Relaxed structures: amorphous SiO2/HfO2 with an oxide layer of 50% Li and 50% Tc

Each slab has the added oxide between SiO2 below and HfO2 above. Learned potentials melted, quenched and relaxed it. DFT then relaxed only its middle, for up to 12 steps.

A slab (Hf24Li4O112Si24Tc4), relaxed in r2SCAN:
168
Lattice="10.5 0 0 0 10.5 0 0 0 30" pbc="T T F"
O 7.008 1.477 5.336
O 7.602 4.289 5.369
O 7.91 9.407 5.422
O 3.692 1.853 5.537
O 3.615 4.779 5.637
O 8.846 6.849 5.595
O 2.352 7.379 5.712
O 5.194 10.15 5.74
O 0.074 8.82 5.945
O 2.514 9.981 6.038
Si 6.789 10.482 5.981
Si 7.038 2.917 6.106
Si 9.007 8.393 6.147
Si 7.943 5.652 6.242
Si 3.836 0.393 6.29
Si 3.943 3.288 6.291
Si 1.629 8.667 6.433
Si 2.973 6.073 6.459
O 5.534 3.272 6.647
O 6.534 6.389 6.554
O 1.665 5.462 7.211
O 8.116 2.613 7.272
O 2.869 3.189 7.521
O 4.109 6.675 7.465
O 8.678 5.124 7.606
O 6.96 10.434 7.602
O 8.649 8.45 7.746
O 0.127 3.354 7.824
O 3.984 0.674 7.896
Si 5.672 6.67 7.885
Si 1.584 4.051 7.989
Si 9.042 3.619 8.12
O 1.655 8.47 8.059
Si 7.398 9.168 8.522
O 6.181 8.06 8.581
O 5.913 5.393 8.853
Si 3.747 0.24 9.424
O 2.153 0.033 9.635
O 1.677 4.332 9.601
Si 1.471 9.048 9.584
O 8.8 3.642 9.706
O 4.415 9.306 9.798
O 7.57 9.517 10.062
O 0.022 9.222 10.264
O 4.413 1.244 10.502
Si 5.764 5.552 10.466
O 4.596 6.683 10.52
O 2.317 8.018 10.543
O 8.223 1.388 10.644
Si 3.918 8.089 10.738
O 0.312 2.388 10.843
Si 9.193 2.628 10.899
Si 1.343 3.665 11.038
O 5.132 4.213 11.053
O 7.146 5.987 11.178
Si 7.679 0.031 11.297
O 2.718 3.186 11.709
O 9.327 7.481 11.704
Si 10.043 8.929 11.825
O 6.286 0.235 12.129
Si 4.827 1.008 12.065
O 0.539 4.674 12.07
Si 4.155 3.773 12.286
O 4.403 8.426 12.272
O 8.814 9.969 12.301
O 8.877 3.206 12.372
Si 8.014 6.736 12.361
O 4.922 2.415 12.824
O 3.659 0.173 12.883
O 0.705 9.135 12.9
Si 9.761 4.381 13.073
O 7.127 7.705 13.232
O 3.929 4.924 13.332
O 8.775 5.616 13.296
Li 1.651 0.342 13.403
Tc 3.857 8.991 13.921
Li 7.206 9.277 13.981
O 3.196 7.438 14.281
Li 1.023 7.979 14.277
O 10.283 3.92 14.525
Li 2.719 5.532 14.478
O 1.515 2.033 14.683
O 5.278 9.176 14.786
O 2.577 9.822 14.944
O 4.208 4.307 15.703
Tc 0.972 3.18 15.838
O 1.518 4.97 16.005
O 1.449 7.62 16.06
O 7.568 8.343 16.244
O 6.842 3.992 16.306
O 5.518 6.64 16.61
Tc 5.448 4.86 16.718
O 10.194 2.639 16.803
Hf 2.195 9.281 16.924
O 2.31 2.854 17.072
O 4.026 9.871 17.345
O 0.951 0.16 17.601
Hf 1.223 6.345 17.645
Tc 7.059 7.587 17.64
O 7.63 5.906 17.852
O 0.035 7.843 18.157
O 2.662 7.724 18.35
O 4.832 4.453 18.41
O 5.8 8.434 18.609
O 6.072 1.541 18.667
O 10.148 5.227 18.841
Hf 3.064 3.113 18.94
O 8.25 8.237 18.871
Hf 4.747 0.083 18.997
O 2.214 5.003 18.991
O 3.051 1.142 19.165
Hf 0.738 0.881 19.358
O 9.255 1.262 19.37
Hf 8.311 5.092 19.829
O 1.302 2.82 19.925
Hf 10.197 8.172 20.028
Hf 7.475 1.613 20.069
O 6.869 3.657 20.126
O 1.169 9.57 20.199
O 6.651 6.394 20.26
Hf 2.787 8.074 20.319
O 6.448 10.342 20.443
Hf 0.756 4.716 20.466
Hf 5.256 4.927 20.476
O 1.147 6.821 20.63
Hf 7.127 8.53 20.575
O 3.979 9.625 20.67
O 4.066 3.346 20.773
O 9.399 3.649 20.794
O 8.922 9.575 20.847
O 4.026 6.537 20.859
O 9.089 6.627 20.895
O 2.527 1.341 22.477
O 7.777 1.324 22.477
O 2.528 4.835 22.471
O 7.777 4.825 22.471
O 2.527 8.343 22.474
O 7.777 8.328 22.475
O 5.057 1.332 22.67
O 10.306 1.334 22.673
O 5.056 4.832 22.666
O 10.306 4.832 22.672
O 5.056 8.335 22.669
O 10.304 8.337 22.674
Hf 3.941 3.083 22.956
Hf 9.192 3.081 22.958
Hf 3.944 6.584 22.952
Hf 9.194 6.581 22.957
Hf 3.94 10.084 22.959
Hf 9.19 10.084 22.961
Hf 1.277 1.337 24.064
Hf 6.526 1.327 24.061
Hf 1.282 4.835 24.059
Hf 6.529 4.827 24.056
Hf 1.279 8.338 24.061
Hf 6.527 8.328 24.059
O 2.575 3.09 24.432
O 7.821 3.076 24.429
O 2.578 6.587 24.425
O 7.826 6.572 24.43
O 2.572 10.088 24.434
O 7.821 10.073 24.435
O 0.132 3.087 24.489
O 5.38 3.08 24.484
O 0.137 6.586 24.484
O 5.384 6.581 24.48
O 0.13 10.089 24.49
O 5.379 10.08 24.487

A slab (Hf24Li4O112Si24Tc4), relaxed in r2SCAN:
168
Lattice="10.5 0 0 0 10.5 0 0 0 30" pbc="T T F"
O 0.666 5.363 5.202
O 9.705 2.914 5.284
O 4.953 0.424 5.643
O 2.442 7.147 5.572
O 10.183 0.298 5.711
O 7.594 1.298 5.722
O 0.193 8.203 5.808
O 2.316 9.972 5.809
Si 10.303 4.247 6.017
Si 0.956 6.766 6.025
Si 9.18 1.547 6.061
O 4.221 5.457 6.05
O 5.508 2.968 6.178
Si 6.073 1.426 6.325
O 6.653 5.391 6.315
O 4.506 8.368 6.27
Si 0.749 9.684 6.274
Si 3.874 9.891 6.345
O 9.153 5.271 6.476
Si 3.725 6.947 6.508
Si 5.353 4.503 6.695
O 0.578 3.699 7.339
Si 7.882 5.614 7.321
O 0.909 6.389 7.624
O 9.308 1.839 7.659
O 6.154 0.969 7.89
O 0.769 9.697 7.907
O 3.804 10.355 7.909
O 7.91 7.113 7.971
O 3.369 6.848 8.104
O 5.13 4.514 8.316
Si 10.492 2.656 8.434
O 7.689 4.542 8.542
O 5.845 8.69 8.738
O 1.204 1.643 8.812
Si 2.011 6.292 8.81
Si 4.909 0.551 8.859
O 4.319 2.079 9.113
Si 6.933 7.685 9.201
Si 1.127 0.092 9.252
Li 4.177 8.199 9.277
Li 9.717 8.576 9.311
O 2.021 4.828 9.451
Si 4.901 3.48 9.618
O 9.949 3.259 9.85
O 6.253 6.354 9.898
Si 7.122 4.973 9.975
O 1.623 7.344 9.974
O 2.372 10.135 10.149
O 10.294 10.28 10.169
O 8.063 8.276 10.299
O 5.396 0.17 10.35
O 6.314 3.656 10.433
O 8.429 5.425 10.737
O 3.918 3.896 10.833
Si 2.417 4.368 10.986
O 3.991 8.543 11.07
Si 10.252 3.152 11.479
O 1.382 3.278 11.547
Si 1.534 7.007 11.599
Si 5.068 9.627 11.55
Si 10.229 0.152 11.811
O 10.48 6.694 11.775
Si 2.58 9.655 11.776
O 2.4 5.692 11.913
O 9.744 1.696 11.967
Si 7.951 8.506 11.951
Si 9.161 5.848 12.091
O 6.456 9.098 12.207
O 1.251 0.088 12.321
O 9.095 9.603 12.336
O 1.938 8.283 12.429
O 9.63 4.31 12.474
O 3.928 10.38 12.531
O 8.188 7.049 12.696
Li 3.983 0.417 14.469
O 10.474 8.819 14.918
O 2.539 9.888 15.091
O 9.778 5.561 15.189
O 6.06 9.397 15.183
O 9.762 2.873 15.746
O 4.659 1.576 15.851
Tc 1.35 8.929 15.887
O 1.981 7.359 16.197
Tc 9.775 4.409 16.436
O 6.616 7.181 16.638
O 7.033 2.388 16.775
Tc 6.211 8.802 16.758
Tc 5.446 2.19 17.242
O 0.731 4.561 17.414
O 8.342 4.619 17.415
O 4.57 8.946 17.41
O 0.941 9.658 17.409
O 4.632 3.733 17.523
O 7.566 9.711 17.459
Li 2.837 7.016 17.846
O 5.34 0.837 18.39
O 2.797 5.685 19.189
O 2.665 0.375 19.309
O 9.769 0.369 19.309
O 6.284 3.127 19.304
O 6.204 5.683 19.29
O 2.694 8.347 19.272
O 9.776 8.349 19.315
O 2.713 3.184 19.422
O 9.738 3.157 19.358
O 9.744 5.634 19.406
O 6.236 8.645 19.393
Hf 8.178 9.577 19.512
Hf 4.31 9.662 19.517
Hf 0.985 4.446 19.618
Hf 4.475 4.49 19.624
Hf 7.993 4.526 19.607
Hf 0.963 9.742 19.628
O 7.742 0.688 20.676
Hf 2.704 1.792 20.832
Hf 9.701 1.819 20.793
Hf 6.22 7.099 20.811
O 4.591 0.684 20.909
Hf 6.197 1.927 20.906
Hf 2.738 7.042 20.855
Hf 9.761 7.026 20.859
O 0.958 0.694 21.098
O 1.05 5.903 21.081
O 4.481 5.955 21.092
O 7.942 5.964 21.083
O 4.411 8.494 21.247
O 0.946 3.195 21.293
O 7.972 3.222 21.299
O 4.501 3.253 21.293
O 0.999 8.466 21.28
O 8.034 8.479 21.263
O 2.726 2.075 22.968
O 6.224 2.079 22.967
O 9.723 2.078 22.973
O 2.726 7.327 22.965
O 6.225 7.329 22.958
O 9.731 7.328 22.954
O 2.728 4.603 23.158
O 6.229 4.606 23.155
O 9.731 4.603 23.157
O 2.73 9.854 23.164
O 6.227 9.857 23.158
O 9.729 9.858 23.151
Hf 4.479 3.489 23.447
Hf 0.978 8.74 23.443
Hf 4.479 8.741 23.448
Hf 7.978 8.744 23.437
Hf 0.979 3.488 23.451
Hf 7.977 3.491 23.452
Hf 2.73 6.074 24.548
Hf 6.229 6.079 24.543
Hf 9.731 6.08 24.541
Hf 2.729 0.826 24.553
Hf 6.228 0.828 24.551
Hf 9.727 0.823 24.552
O 0.978 2.12 24.927
O 4.476 2.12 24.922
O 7.971 2.124 24.929
O 0.973 7.372 24.918
O 4.482 7.369 24.921
O 7.979 7.375 24.908
O 0.981 4.929 24.973
O 4.479 4.928 24.971
O 7.98 4.934 24.971
O 0.975 10.177 24.972
O 4.481 10.178 24.979
O 7.98 10.18 24.969

A slab (Hf24Li4O112Si24Tc4), relaxed in r2SCAN:
168
Lattice="10.5 0 0 0 10.5 0 0 0 30" pbc="T T F"
O 9.567 7.525 5.12
O 6.724 8.22 5.099
O 1.742 6.793 5.576
O 4.538 7.1 5.62
Si 8.147 7.855 5.888
Si 5.357 8.448 6.037
Si 0.199 6.823 6.098
O 7.968 3.675 6.269
O 10.166 5.298 6.348
Si 3.17 6.574 6.348
O 4.016 9.436 6.379
O 5.403 3.307 6.549
O 6.979 1.038 6.561
O 3.407 5.007 6.6
O 7.877 6.436 6.733
O 8.493 9.266 6.67
Si 6.842 2.643 6.897
Si 8.683 5.002 6.954
O 6.141 8.973 7.394
Si 7.304 10.127 7.382
Si 4.506 4.257 7.515
O 0.11 7.643 7.5
O 3.148 7.397 7.753
Si 3.329 9.028 7.827
O 1.824 9.548 8.077
O 5.345 5.358 8.429
O 6.963 2.756 8.507
O 3.683 3.305 8.527
O 8.854 4.557 8.527
Si 0.592 8.653 8.664
O 7.638 0.006 8.908
Li 9.537 6.366 9.073
O 4.172 9.455 9.143
O 10.077 9.801 9.147
O 9.391 1.949 9.154
Si 8.36 3.211 9.299
O 8.409 7.666 9.433
Si 9.038 0.392 9.647
O 0.81 7.673 9.949
Si 5.302 5.665 10.039
Si 4.032 2.937 10.138
O 0.593 5.028 10.088
O 4.302 6.938 10.144
Li 6.024 0.358 10.175
O 4.885 1.65 10.296
Si 4.573 8.499 10.393
Si 7.433 7.686 10.646
O 6.152 8.789 10.62
O 4.758 4.325 10.729
O 6.678 6.214 10.706
O 8.628 3.788 10.808
O 2.631 2.87 11.037
Si 0.857 6.419 10.981
O 8.613 0.286 11.213
Si 10.056 4.437 11.291
O 3.644 8.9 11.629
O 2.193 6.571 11.844
O 10.056 5.964 11.941
O 8.21 8.258 12
O 1.185 0.861 12.057
Si 1.657 2.417 12.209
O 0.307 3.334 12.178
Si 8.476 9.765 12.504
Si 2.73 7.941 12.562
O 6.648 2.453 12.664
O 1.369 8.775 12.801
O 6.898 5.152 13.2
Si 0.873 10.24 13.194
O 9.784 10.052 13.402
O 7.258 10.123 13.553
O 2.242 2.549 13.753
Tc 6.513 3.652 13.839
O 3.534 7.609 13.867
O 1.624 0.221 14.538
O 4.95 3.675 14.475
O 7.728 3.252 15.162
O 5.226 9.583 15.207
Tc 6.919 9.74 15.353
Tc 2.153 1.796 15.488
O 7.92 8.346 15.578
Hf 3.842 7.523 15.793
O 7.522 0.634 16.115
O 3.568 1.117 16.094
O 5.541 6.749 16.147
O 2.418 3.493 16.181
O 2.542 6.112 16.191
O 8.226 5.622 16.25
O 0.864 1.481 16.54
Si 8.029 4.062 16.577
Si 2.451 4.84 17.13
O 3.288 8.924 17.057
Hf 7.161 6.981 17.245
O 9.305 3.352 17.282
Li 9.439 1.394 17.351
O 6.334 9.104 17.4
O 0.46 8.372 17.471
O 6.755 3.897 17.578
O 1.154 4.892 18.123
O 3.566 4.72 18.295
Hf 4.302 10.094 18.273
Li 4.393 3.05 18.405
O 8.415 8.011 18.595
O 6.005 0.693 18.788
O 8.924 0.319 18.902
O 3.571 1.399 18.9
O 6.088 6.342 18.921
Tc 1.245 8.465 18.936
O 8.666 5.567 18.981
Hf 10.069 4.105 19.065
O 2.367 7.181 19.139
Hf 7.357 9.664 19.186
O 2.03 9.999 19.191
O 0.326 2.306 19.542
Hf 6.877 4.444 19.503
O 4.897 8.867 19.725
O 8.405 3.197 20.091
O 5.414 3.305 20.099
Hf 2.432 5.141 20.052
O 0.079 8.221 20.203
Hf 8.832 6.988 20.421
Hf 2.095 1.442 20.457
Hf 9.239 1.393 20.558
Hf 5.453 1.451 20.596
O 2.592 3.318 20.554
O 0.359 5.352 20.669
Hf 5.533 7.226 20.657
O 7.339 8.315 20.809
O 7.311 0.529 21.02
O 3.997 5.892 21.028
O 7.246 5.741 21.12
O 0.397 0.419 21.162
O 3.812 0.498 21.186
O 2.096 1.657 22.741
O 5.608 1.658 22.738
O 9.101 1.664 22.738
O 2.105 6.907 22.733
O 5.6 6.909 22.735
O 9.1 6.912 22.733
O 2.102 4.377 22.929
O 5.601 4.38 22.925
O 9.101 4.384 22.933
O 2.099 9.63 22.93
O 5.601 9.631 22.935
O 9.1 9.634 22.929
Hf 0.35 0.249 23.222
Hf 3.85 0.244 23.221
Hf 7.351 0.25 23.223
Hf 0.353 5.496 23.216
Hf 3.851 5.495 23.216
Hf 7.35 5.498 23.216
Hf 2.1 2.91 24.324
Hf 5.602 2.912 24.32
Hf 9.101 2.911 24.325
Hf 2.1 8.157 24.319
Hf 5.6 8.158 24.322
Hf 9.1 8.162 24.318
O 0.348 1.616 24.699
O 3.853 1.615 24.69
O 7.355 1.617 24.698
O 0.352 4.059 24.747
O 3.852 4.057 24.746
O 7.348 4.06 24.745
O 0.353 6.865 24.687
O 3.851 6.863 24.691
O 7.35 6.866 24.69
O 0.349 9.307 24.746
O 3.847 9.305 24.749
O 7.351 9.308 24.748

A slab (Hf24Li4O112Si24Tc4), relaxed in r2SCAN:
168
Lattice="10.5 0 0 0 10.5 0 0 0 30" pbc="T T F"
O 8.241 4.316 5.196
O 5.349 4.508 5.329
O 0.232 5.026 5.316
O 10.277 2.437 5.718
O 2.716 5.594 5.729
O 0.695 7.567 5.786
Si 9.689 3.949 5.902
Si 6.854 4.629 6.011
O 0.072 10.287 5.964
Si 1.188 6.043 6.133
O 2.595 9.152 6.145
O 8.18 1.117 6.158
Si 3.985 4.705 6.255
O 5.634 1.477 6.378
Si 9.772 1.103 6.516
O 3.477 3.138 6.493
O 6.851 6.189 6.521
Si 0.996 9.025 6.453
O 5.046 8.304 6.957
Si 7.044 1.832 7.073
Si 4.295 1.884 7.19
O 6.988 3.467 7.162
Si 3.743 9.258 7.294
O 3.729 0.395 7.508
O 9.613 4.097 7.529
O 4.532 5.652 7.505
Si 5.669 6.847 7.46
O 0.929 5.877 7.744
O 0.747 9.041 8.063
O 9.845 1.242 8.168
O 7.288 1.22 8.569
O 4.702 2.615 8.575
Si 10.188 5.199 8.568
O 3.22 8.6 8.687
O 8.946 6.193 8.852
O 6.398 7.083 8.885
Si 1.736 8.805 9.31
Si 8.717 1.27 9.36
O 2.661 4.077 9.644
Si 7.684 6.627 9.754
Si 3.975 3.152 9.886
O 0.177 4.58 9.984
O 1.188 7.512 10.096
O 8.988 0.059 10.431
O 8.649 2.567 10.353
O 1.796 10.031 10.367
O 8.179 7.854 10.691
O 3.549 1.857 10.752
O 4.939 4.04 10.823
Si 1.553 4.35 10.814
O 7.276 5.478 10.817
O 1.833 5.67 11.733
Si 1.253 7.171 11.684
O 1.588 3.072 11.84
Si 8.143 2.645 11.905
Si 9.258 0.025 12.041
Si 1.773 9.912 11.993
O 6.539 2.409 12.065
Si 2.868 2.099 12.233
Si 8.716 7.764 12.211
Si 5.351 3.506 12.299
O 10.254 7.306 12.286
Si 7.423 5.285 12.429
O 2.144 8.362 12.374
O 0.256 10.199 12.437
O 8.513 4.074 12.574
O 2.643 0.562 12.698
O 8.803 1.407 12.716
O 8.413 9.291 12.757
O 4.061 2.88 13.055
O 6.022 4.773 13.062
O 7.883 6.686 13.084
Li 6.823 9.804 13.869
O 5.507 8.449 14.003
O 1.841 2.44 14.43
O 1.569 5.199 14.476
O 6.296 0.669 15.08
Tc 1.737 3.822 15.44
O 4.368 6.283 15.411
Tc 4.606 7.98 15.396
O 3.114 8.766 15.397
O 4.051 0.863 16.443
O 5.831 2.999 16.412
O 0.351 3.679 16.439
O 3.21 3.939 16.389
Tc 5.792 1.321 16.586
O 10.112 10.474 16.628
O 5.503 8.432 16.831
O 8.41 8.24 16.987
O 6.505 5.782 17.069
O 0.621 7.953 17.073
O 7.271 0.871 17.493
Hf 4.684 5.073 17.488
Tc 9.867 9.068 17.542
Li 10.45 2.263 17.695
O 3.173 6.319 17.981
Hf 3.169 0.641 18.344
O 1.697 1.938 18.335
Hf 6.846 7.279 18.266
O 5.136 1.088 18.593
O 4.792 3.684 18.853
Hf 1.909 7.436 18.944
O 3.276 9.273 18.996
O 8.805 9.729 19.019
O 0.61 9.232 19.063
O 0.613 6.022 19.293
O 5.408 6.162 19.27
O 9.959 2.368 19.48
O 6.156 8.989 19.473
Hf 7.002 0.38 19.551
O 8.256 6.978 19.65
Li 6.692 4.431 19.786
O 6.92 2.373 20.045
O 3.138 1.288 20.297
Hf 1.424 2.528 20.295
Hf 4.792 2.514 20.511
O 2.987 3.938 20.683
O 8.266 4.533 20.717
Hf 9.739 5.899 20.69
O 3.011 7.383 20.679
Hf 4.453 9.085 20.719
Hf 4.152 5.658 20.817
Hf 9.963 9.708 20.772
Li 7.201 7.939 20.868
Hf 8.776 2.661 20.973
O 8.358 0.479 21.072
O 5.498 0.435 21.159
O 0.626 0.735 21.275
O 0.259 4.012 21.311
O 10.497 7.774 21.304
O 5.549 4.243 21.357
O 5.497 7.542 21.404
O 4.335 2.396 22.928
O 9.585 2.389 22.928
O 4.334 5.89 22.928
O 9.584 5.893 22.928
O 4.333 9.389 22.927
O 9.583 9.392 22.929
O 1.615 2.39 23.124
O 6.863 2.39 23.126
O 1.613 5.886 23.125
O 6.863 5.892 23.123
O 1.61 9.389 23.125
O 6.864 9.391 23.125
Hf 0.499 0.64 23.41
Hf 5.751 0.64 23.409
Hf 0.499 4.138 23.411
Hf 5.749 4.141 23.411
Hf 0.498 7.638 23.41
Hf 5.749 7.642 23.41
Hf 3.087 2.39 24.514
Hf 8.337 2.39 24.515
Hf 3.087 5.887 24.514
Hf 8.335 5.891 24.513
Hf 3.086 9.388 24.512
Hf 8.337 9.39 24.515
O 1.942 0.64 24.937
O 4.383 0.642 24.88
O 7.191 0.64 24.94
O 9.634 0.643 24.886
O 1.94 4.138 24.941
O 4.383 4.143 24.886
O 7.19 4.142 24.938
O 9.631 4.141 24.883
O 1.942 7.638 24.935
O 4.384 7.64 24.885
O 7.192 7.643 24.937
O 9.634 7.641 24.886

A slab (Hf24Li4O112Si24Tc4), relaxed in r2SCAN:
168
Lattice="10.5 0 0 0 10.5 0 0 0 30" pbc="T T F"
O 6.974 1.133 5.245
O 4.211 0.313 5.426
O 9.504 0.503 5.436
O 8.792 3.213 5.435
O 1.548 0.157 5.47
Si 8.408 1.641 5.834
O 10.424 8.464 5.963
Si 5.689 0.572 6.096
Si 2.854 0.858 6.142
O 9.564 5.928 6.083
Si 0.152 10.073 6.129
O 3.076 2.492 6.217
Si 8.686 4.574 6.38
O 7.142 5.053 6.362
O 6.045 9.573 6.59
Si 9.586 7.378 6.861
O 4.683 4.481 6.979
O 8.088 7.968 6.96
O 5.433 1.809 7.133
Si 4.251 2.934 7.278
Si 5.97 5.375 7.426
O 8.391 1.663 7.469
O 5.741 6.997 7.505
Si 6.633 8.383 7.503
O 2.651 0.529 7.752
O 0.504 2.255 7.807
O 0.215 10.229 7.765
O 9.149 4.119 7.874
Si 9.465 2.589 8.271
Si 1.196 0.878 8.386
O 10.138 7.206 8.394
O 3.826 2.789 8.818
O 6.43 4.784 8.862
O 6.766 9.087 8.945
O 2.361 7.163 9.102
Si 0.746 7.103 9.585
O 4.297 5.282 9.798
O 1.151 0.464 9.946
O 9.227 2.544 9.864
Li 9.954 9.654 9.962
Si 3.594 6.747 10.086
O 4.954 0.093 10.22
Si 3.977 3.7 10.16
O 0.663 5.582 10.218
O 4.718 7.901 10.167
Si 5.753 9.169 10.223
O 0.382 8.234 10.625
O 2.582 3.884 10.976
O 4.871 2.687 11.108
Si 4.561 1.112 11.432
Si 9.648 2.247 11.376
Si 1.667 5.146 11.406
Si 1.441 0.829 11.532
O 2.793 6.405 11.526
O 6.691 9.216 11.548
O 9.258 0.677 11.564
O 0.753 2.295 11.575
O 3 0.944 11.77
Li 0.354 8.403 12.432
O 9.235 3.19 12.653
O 0.784 4.955 12.736
O 4.102 8.505 12.669
O 0.762 10.387 12.679
O 5.298 0.574 12.778
Si 6.55 10.058 12.945
Si 9.442 0.104 13.167
O 7.758 0.543 13.361
O 9.193 8.966 13.369
O 1.602 7.483 13.521
Si 10.44 3.893 13.64
Tc 3.286 7.434 13.682
O 3.968 5.905 13.864
O 6.611 8.94 14.141
Li 8.05 2.205 14.225
O 1.004 2.963 14.374
O 9.834 0.971 14.487
O 8.105 6.78 14.511
Si 8.111 8.4 14.528
O 5.953 2.629 14.668
O 9.441 4.536 14.771
O 3.38 1.408 15.031
Hf 1.197 1.169 15.292
O 3.523 8.221 15.315
Si 9.172 5.979 15.471
O 0.057 6.82 15.461
Tc 4.676 2.349 15.743
O 1.172 9.71 15.735
O 8.694 8.915 15.943
O 4.064 3.813 16.253
Hf 0.026 8.428 16.566
O 8.673 6.018 17.01
O 5.357 1.497 17.118
O 1.255 1.576 17.174
O 4.974 7.152 17.173
Tc 3.587 8.196 17.184
O 1.909 7.443 17.303
O 8.711 1.344 17.366
O 3.897 9.835 17.377
O 10.107 8.262 18.602
O 7.049 2.747 18.896
O 10.18 2.885 18.925
O 3.458 5.315 18.928
O 6.836 5.386 18.908
Hf 8.564 6.577 18.926
O 6.91 7.903 18.896
Tc 8.659 1.687 18.992
O 0.027 5.67 19.025
Hf 1.46 1.472 19.13
O 3.429 2.256 19.096
O 3.526 7.892 19.067
Hf 5.336 1.389 19.248
Hf 1.82 6.51 19.319
Hf 5.208 6.517 19.319
O 7.376 0.43 19.636
O 9.927 0.539 19.758
O 1.749 10.159 19.775
O 5.016 10.189 20.057
Hf 3.429 3.89 20.443
Hf 6.755 9.104 20.446
Hf 0.033 9.15 20.392
Hf 6.969 4.082 20.493
Hf 10.383 4.18 20.505
O 8.642 5.291 20.618
Li 3.37 9.304 20.579
O 5.141 5.048 20.759
O 1.756 5.077 20.764
O 8.687 8.152 20.828
O 1.552 2.616 20.862
O 5.268 2.563 20.882
O 8.637 2.713 20.908
O 1.442 7.756 20.853
O 5.346 7.707 20.95
O 3.406 3.806 22.569
O 6.917 3.804 22.572
O 10.413 3.806 22.572
O 3.409 9.053 22.564
O 6.917 9.054 22.566
O 10.412 9.054 22.565
O 3.408 1.277 22.764
O 6.913 1.276 22.761
O 10.41 1.278 22.766
O 3.412 6.526 22.764
O 6.91 6.524 22.76
O 10.409 6.525 22.764
Hf 5.16 2.39 23.048
Hf 1.659 7.64 23.046
Hf 5.161 7.641 23.049
Hf 8.661 7.642 23.047
Hf 1.659 2.393 23.055
Hf 8.662 2.394 23.053
Hf 3.409 5.054 24.155
Hf 6.91 5.057 24.155
Hf 10.409 5.055 24.157
Hf 3.409 10.302 24.151
Hf 6.912 10.305 24.151
Hf 10.41 10.302 24.152
O 1.662 3.758 24.531
O 5.157 3.759 24.519
O 8.665 3.76 24.53
O 1.662 9.005 24.521
O 5.161 9.009 24.519
O 8.663 9.008 24.522
O 1.659 0.948 24.581
O 5.161 0.95 24.573
O 8.66 0.952 24.58
O 1.659 6.202 24.578
O 5.162 6.202 24.581
O 8.656 6.203 24.578
